Relaxed crystal structures

Cs2Te (P42/mnm), relaxed in r2SCAN+rVV10:
{"group": "P4_2/mnm", "cell": {"a": 8.262, "c": 6.2}, "sites": [["Te", "2a", 0, 0, 0], ["Cs", "4f", 0.3177, 0.3177, 0]]}

Cs3AgTe (P63/mmc), relaxed in r2SCAN+rVV10:
{"group": "P6_3/mmc", "cell": {"a": 8.69, "c": 9.528}, "sites": [["Te", "2a", 0, 0, 0], ["Cs", "6h", 0.176, 0.352, 0.25], ["Ag", "2d", "1/3", "2/3", 0.75]]}
